Relaxed point defects in ScTaO4 (P2/c)

Each is one defect in a periodic cell, named by the atoms that it adds and removes. Nearby atoms may have rearranged, and its site needn't be the most stable one. Unless it was free, the lattice is the bulk crystal's, which may come from another functional.

Hf in place of one Ta atom (HfO64Sc16Ta15, charge +1), loosely relaxed in r2SCAN:
96
Lattice="9.613 -5.6896 -0.0004 -9.613 -5.6896 0.0004 0.252 -5.6896 -10.2183" pbc="T T T"
O -3.181 -14.829 -9.901
O -3.238 -9.131 -9.895
O 1.595 -9.134 -9.906
O -3.396 -12.059 -9.77
O 1.253 -11.971 -9.814
O 6.191 -12.02 -9.758
O 1.353 -6.379 -9.705
O 2.04 -15.099 -9.429
Sc -4.519 -10.498 -9.003
Sc 0.193 -10.359 -8.973
Sc 0.154 -16.188 -8.882
Ta -2.136 -13.233 -8.94
Hf 2.625 -12.999 -8.943
Sc 5.056 -10.359 -8.912
Ta 2.625 -7.558 -8.942
Ta -2.227 -7.544 -8.944
O -6.407 -9.414 -8.456
O -5.715 -12.069 -8.178
O -0.942 -12.019 -8.127
O 3.997 -11.971 -8.07
O -0.967 -6.37 -8.115
O -1.126 -14.821 -7.989
O -1.183 -9.14 -7.983
O 3.654 -9.135 -7.979
O -3.335 -7.971 -7.352
O 6.354 -7.928 -7.352
O 1.576 -13.593 -7.257
O 1.528 -7.948 -7.332
O -3.507 -10.731 -7.207
O 1.345 -10.743 -7.219
O 6.161 -10.712 -7.164
O 1.232 -5.065 -7.121
Sc 0.167 -12.346 -6.368
Ta -2.249 -9.568 -6.385
Ta 2.566 -9.551 -6.381
Ta 7.387 -9.516 -6.375
Sc -4.617 -6.669 -6.357
Sc 0.137 -6.748 -6.367
Sc 4.949 -6.701 -6.406
Ta -7.231 -9.507 -6.318
O -5.817 -10.642 -5.706
O -0.987 -10.71 -5.562
O 3.822 -10.705 -5.565
O -1.011 -5.039 -5.585
O -6.042 -7.948 -5.468
O -1.206 -13.595 -5.426
O -1.242 -7.95 -5.447
O 3.56 -7.902 -5.443
O -3.349 -9.131 -4.789
O 1.47 -9.131 -4.773
O 6.29 -9.097 -4.783
O 6.047 -6.316 -4.653
O 1.421 -3.467 -4.735
O 1.27 -12.019 -4.598
O -3.536 -6.337 -4.606
O 1.227 -6.331 -4.622
Sc -4.739 -10.365 -3.885
Sc 4.979 -10.38 -3.858
Sc 0.123 -10.365 -3.782
Ta -2.308 -7.554 -3.833
Ta -7.077 -7.503 -3.818
Ta 2.462 -7.503 -3.848
Ta 7.306 -7.476 -3.834
Sc 0.018 -4.691 -3.809
O -1.079 -6.338 -3.059
O 3.728 -6.329 -3.069
O -1.048 -12.006 -3.014
O -5.842 -6.331 -3.044
O 3.576 -9.156 -2.931
O -6.086 -9.131 -2.892
O -1.267 -9.131 -2.877
O -1.294 -3.408 -2.884
O -3.374 -7.95 -2.219
O 1.427 -7.947 -2.196
O 6.205 -7.905 -2.24
O 1.437 -2.213 -2.223
O -3.605 -5.039 -2.08
O 1.174 -5.016 -2.101
O 5.983 -5.02 -2.104
O 1.201 -10.642 -1.96
Ta -2.368 -9.568 -1.281
Ta 2.615 -9.507 -1.348
Sc -4.754 -6.748 -1.299
Sc 0.001 -6.668 -1.307
Sc 4.83 -6.657 -1.298
Ta 2.431 -3.861 -1.285
Ta -2.39 -3.827 -1.291
Sc 0.049 -1.012 -1.26
O -1.109 -10.732 -0.46
O -5.85 -5.066 -0.545
O -1.164 -5.023 -0.502
O 3.423 -7.904 -0.409
O 3.652 -5.054 -0.447
O -1.28 -7.972 -0.313
O 3.469 -2.259 -0.333
O -1.356 -2.239 -0.314

Hf in place of one Ta atom (HfO64Sc16Ta15, atomic moments summing to 0.8 μB), loosely relaxed in r2SCAN:
96
Lattice="9.613 -5.6896 -0.0004 -9.613 -5.6896 0.0004 0.252 -5.6896 -10.2183" pbc="T T T"
O -3.202 -14.825 -9.888
O 1.579 -14.844 -9.919
O -3.205 -9.134 -9.884
O 1.6 -9.127 -9.888
O 1.311 -11.982 -9.776
O -3.432 -12.034 -9.735
O 6.186 -12.036 -9.731
O 1.377 -6.343 -9.734
Sc 0.221 -10.374 -8.965
Sc 0.231 -16.057 -8.94
Ta -2.189 -13.222 -8.946
Hf 2.629 -13.233 -8.94
Sc -4.589 -10.367 -8.939
Sc 5.032 -10.379 -8.915
Ta -2.169 -7.531 -8.936
Ta 2.628 -7.522 -8.94
O -0.926 -12.038 -8.152
O -5.734 -12.033 -8.145
O 3.946 -11.982 -8.106
O -0.925 -6.346 -8.145
O -1.154 -14.825 -7.996
O -5.936 -9.154 -7.959
O -1.157 -9.136 -7.991
O 3.656 -9.128 -7.991
O 1.521 -13.651 -7.26
O -3.258 -7.93 -7.329
O 1.538 -7.938 -7.338
O 6.35 -7.927 -7.329
O -3.483 -10.73 -7.184
O 1.329 -10.742 -7.202
O 6.145 -10.724 -7.166
O 1.321 -5.051 -7.18
Sc 0.174 -12.392 -6.384
Ta 2.563 -9.553 -6.392
Ta -7.059 -9.537 -6.384
Ta -2.238 -9.547 -6.384
Ta 7.384 -9.539 -6.38
Sc -4.638 -6.708 -6.374
Sc 0.169 -6.701 -6.382
Sc 4.96 -6.687 -6.379
O -5.801 -10.733 -5.582
O -0.988 -10.723 -5.589
O 3.811 -10.728 -5.587
O -0.982 -5.034 -5.593
O -6.009 -7.944 -5.412
O -1.217 -7.933 -5.439
O 3.589 -7.936 -5.448
O 8.401 -7.927 -5.434
O -3.331 -9.135 -4.781
O 1.468 -9.136 -4.801
O 6.287 -9.132 -4.777
O 1.492 -3.463 -4.743
O 1.259 -12.034 -4.623
O -3.547 -6.336 -4.615
O 1.251 -6.347 -4.627
O 6.061 -6.337 -4.626
Sc -4.72 -10.366 -3.838
Sc 0.108 -10.367 -3.825
Sc 4.906 -10.372 -3.836
Ta -7.114 -7.531 -3.823
Ta -2.305 -7.528 -3.831
Ta 2.504 -7.531 -3.837
Ta 7.309 -7.519 -3.831
Sc 0.098 -4.682 -3.827
O -1.057 -12.027 -3.035
O -5.86 -6.347 -3.034
O -1.063 -6.337 -3.048
O 3.745 -6.345 -3.039
O 3.511 -9.153 -2.918
O -6.079 -9.136 -2.86
O -1.281 -9.137 -2.882
O -1.284 -3.443 -2.885
O -3.393 -7.932 -2.222
O 1.4 -7.943 -2.248
O 6.217 -7.927 -2.227
O 1.414 -2.246 -2.213
O 1.189 -10.731 -2.078
O -3.629 -5.033 -2.068
O 1.191 -5.037 -2.075
O 5.989 -5.033 -2.073
Ta -2.374 -9.547 -1.277
Ta 2.449 -9.538 -1.277
Sc -4.778 -6.701 -1.278
Sc 0.028 -6.706 -1.288
Sc 4.831 -6.703 -1.278
Ta 2.439 -3.863 -1.269
Ta -2.381 -3.849 -1.282
Sc 0.043 -0.998 -1.281
O -1.129 -10.73 -0.476
O -5.932 -5.051 -0.481
O 3.673 -5.054 -0.46
O -1.142 -5.035 -0.495
O 3.483 -7.962 -0.4
O -1.351 -7.932 -0.333
O -1.344 -2.239 -0.331
O 3.465 -2.248 -0.324

Hf in place of one Ta atom (HfO160Sc40Ta39, charge -1), relaxed in r2SCAN:
240
Lattice="-14.5454 0 5.1097 -9.487 11.3792 -5.1087 -9.487 -11.3792 -5.1087" pbc="T T T"
Ta -16.602 -1.84 -8.94
Sc -18.991 1.015 -8.939
O -20.16 -0.654 -8.141
O -15.352 -0.664 -8.148
O -15.579 -3.454 -7.991
O -20.393 2.236 -7.994
O -15.556 2.221 -7.962
O -17.691 -2.252 -7.334
O -17.716 3.415 -7.264
O -22.722 0.646 -7.179
O -17.913 0.631 -7.178
Sc -14.263 -6.7 -6.384
Ta -21.47 -3.857 -6.384
Ta -16.666 -3.861 -6.384
Ta -11.873 -3.85 -6.392
Sc -23.875 -1.014 -6.386
Sc -19.066 -1.011 -6.386
Sc -14.271 -0.995 -6.381
Ta -21.472 1.827 -6.385
Ta -16.679 1.844 -6.394
Sc -19.059 4.669 -6.386
Sc -14.272 4.68 -6.401
O -20.221 -5.038 -5.592
O -15.419 -5.041 -5.588
O -10.637 -5.032 -5.603
O -29.836 0.631 -5.593
O -25.028 0.646 -5.592
O -20.223 0.649 -5.586
O -15.42 0.648 -5.58
O -10.607 0.651 -5.593
O -10.597 6.344 -5.588
O -15.416 6.353 -5.571
O -15.642 -7.936 -5.44
O -10.85 -7.935 -5.436
O -25.256 -2.245 -5.438
O -20.445 -2.247 -5.433
O -15.642 -2.248 -5.436
O -10.842 -2.24 -5.443
O -25.245 3.437 -5.441
O -20.449 3.437 -5.434
O -15.628 3.439 -5.412
O -10.828 3.445 -5.439
O -10.823 9.144 -5.432
O -12.957 -9.142 -4.779
O -17.754 -3.451 -4.779
O -22.561 -3.448 -4.78
O -12.957 -3.443 -4.781
O -27.357 2.236 -4.777
O -22.559 2.238 -4.776
O -12.94 2.241 -4.782
O -12.939 7.933 -4.775
O -17.742 2.227 -4.743
O -17.977 -6.347 -4.628
O -13.179 -6.345 -4.625
O -32.398 -0.664 -4.623
O -27.59 -0.654 -4.63
O -22.784 -0.659 -4.626
O -17.983 -0.665 -4.62
O -13.172 -0.654 -4.624
O -22.782 5.033 -4.627
O -17.976 5.033 -4.617
O -13.162 5.042 -4.622
Sc -9.51 -4.709 -3.856
Sc -14.325 -10.376 -3.829
Ta -16.729 -7.527 -3.831
Ta -11.928 -7.525 -3.829
Hf -7.115 -7.51 -3.832
Sc -23.943 -4.685 -3.834
Sc -19.135 -4.686 -3.828
Sc -14.328 -4.682 -3.829
Ta -26.345 -1.832 -3.832
Ta -21.535 -1.838 -3.826
Ta -16.727 -1.839 -3.827
Ta -11.924 -1.836 -3.83
Ta -7.115 -1.83 -3.832
Sc -28.758 1.015 -3.833
Sc -23.938 1.003 -3.833
Sc -19.126 1.003 -3.826
Sc -14.333 1.012 -3.84
Sc -9.521 1.008 -3.835
Ta -16.725 3.85 -3.826
Ta -26.334 3.855 -3.834
Ta -21.533 3.853 -3.831
Ta -11.921 3.858 -3.836
Ta -7.115 3.853 -3.832
Sc -19.128 6.694 -3.834
Sc -14.32 6.694 -3.829
Sc -9.516 6.696 -3.828
Ta -16.728 9.541 -3.837
Ta -11.918 9.547 -3.831
O -25.101 -6.337 -3.041
O -20.287 -6.346 -3.045
O -15.481 -6.347 -3.035
O -10.694 -6.345 -3.022
O -5.801 -6.287 -2.994
O -25.092 -0.656 -3.036
O -20.287 -0.656 -3.031
O -15.482 -0.655 -3.033
O -10.673 -0.655 -3.038
O -5.866 -0.647 -3.036
O -25.083 5.035 -3.038
O -20.285 5.032 -3.034
O -15.478 5.037 -3.029
O -10.67 5.036 -3.037
O -5.868 5.034 -3.036
O -15.479 10.72 -3.037
O -15.704 -9.142 -2.887
O -25.324 -3.447 -2.887
O -20.511 -3.449 -2.879
O -15.705 -3.45 -2.881
O -10.904 -3.449 -2.887
O -6.086 -3.428 -2.879
O -25.307 2.237 -2.884
O -20.508 2.24 -2.88
O -15.695 2.243 -2.865
O -10.894 2.241 -2.888
O -6.091 2.242 -2.883
O -20.509 7.928 -2.884
O -15.702 7.931 -2.882
O -10.893 7.932 -2.881
O -22.635 -7.941 -2.25
O -17.813 -7.942 -2.228
O -13.017 -7.942 -2.222
O -27.439 -2.235 -2.231
O -22.625 -2.242 -2.225
O -17.817 -2.246 -2.221
O -13.012 -2.243 -2.224
O -8.202 -2.241 -2.225
O -27.413 3.445 -2.226
O -22.621 3.444 -2.223
O -17.814 3.445 -2.212
O -13.009 3.446 -2.232
O -8.204 3.444 -2.226
O -17.817 9.132 -2.23
O -13.007 9.135 -2.224
O -18.039 -10.73 -2.076
O -27.666 -5.036 -2.075
O -22.847 -5.027 -2.091
O -18.039 -5.036 -2.078
O -13.237 -5.039 -2.072
O -8.423 -5.044 -2.075
O -18.039 0.648 -2.065
O -27.649 0.651 -2.076
O -22.845 0.65 -2.073
O -13.235 0.651 -2.079
O -8.428 0.652 -2.075
O -27.625 6.347 -2.059
O -22.844 6.339 -2.074
O -18.042 6.341 -2.07
O -13.231 6.341 -2.068
O -8.426 6.337 -2.071
Ta -16.791 -9.552 -1.277
Ta -21.584 -9.536 -1.268
Sc -23.991 -6.699 -1.261
Sc -19.204 -6.711 -1.276
Sc -14.388 -6.701 -1.277
Ta -21.602 -3.866 -1.27
Ta -16.796 -3.861 -1.271
Ta -11.98 -3.861 -1.283
Ta -7.174 -3.865 -1.284
Sc -24.001 -1.011 -1.274
Sc -19.195 -1.012 -1.274
Sc -14.388 -1.006 -1.277
Sc -9.581 -1.012 -1.28
Sc -4.775 -1.011 -1.279
Ta -26.403 1.832 -1.281
Ta -21.597 1.83 -1.277
Ta -16.791 1.831 -1.269
Ta -11.985 1.831 -1.285
Ta -7.179 1.83 -1.277
Ta -2.373 1.832 -1.272
Sc -24 4.679 -1.278
Sc -19.192 4.677 -1.276
Sc -14.388 4.675 -1.277
Sc -9.584 4.677 -1.278
Ta -26.39 7.529 -1.271
Ta -21.597 7.519 -1.278
Ta -16.792 7.522 -1.278
Sc -19.197 10.369 -1.276
O -20.353 -5.044 -0.478
O -15.539 -5.039 -0.482
O -10.737 -5.036 -0.476
O -10.737 0.648 -0.489
O -20.348 0.652 -0.479
O -15.541 0.651 -0.475
O -5.931 0.65 -0.481
O -1.127 0.651 -0.478
O -20.35 6.337 -0.483
O -15.545 6.341 -0.486
O -20.547 -7.963 -0.399
O -20.574 -2.241 -0.329
O -15.764 -2.243 -0.33
O -10.958 -2.246 -0.332
O -6.15 -2.242 -0.329
O -20.572 3.444 -0.327
O -15.766 3.445 -0.322
O -10.962 3.444 -0.341
O -20.571 9.127 -0.328
O -22.707 -9.159 0.3
O -22.69 -3.428 0.325
O -17.872 -3.448 0.333
O -13.071 -3.449 0.327
O -8.265 -3.449 0.325
O -22.686 2.242 0.329
O -17.882 2.241 0.334
O -13.081 2.243 0.311
O -8.268 2.24 0.326
O -22.684 7.925 0.328
O -17.883 7.933 0.327
O -22.975 -6.287 0.44
O -18.081 -6.345 0.468
O -18.103 -0.655 0.485
O -13.294 -0.655 0.479
O -8.489 -0.656 0.477
O -3.684 -0.656 0.482
O -22.909 -0.646 0.482
O -22.907 5.034 0.482
O -18.106 5.036 0.483
O -13.297 5.037 0.475
Sc -19.265 -4.709 1.303
Sc -14.448 -4.682 1.275
Ta -16.852 -1.836 1.277
Ta -12.049 -1.839 1.274
Sc -19.255 1.008 1.281
Sc -14.443 1.012 1.286
Sc -9.65 1.003 1.273
Ta -12.051 3.85 1.273
Ta -16.855 3.858 1.283
Sc -19.26 6.696 1.275
O -15.604 -0.654 2.071
O -10.793 -0.665 2.066
O -15.819 -3.444 2.227
O -15.836 2.241 2.228
O -11.034 2.227 2.189
O -17.933 -2.239 2.889
O -13.134 -2.248 2.883
O -17.948 3.446 2.885
O -13.356 0.648 3.026
O -18.169 0.651 3.039
Sc -14.505 -0.995 3.828
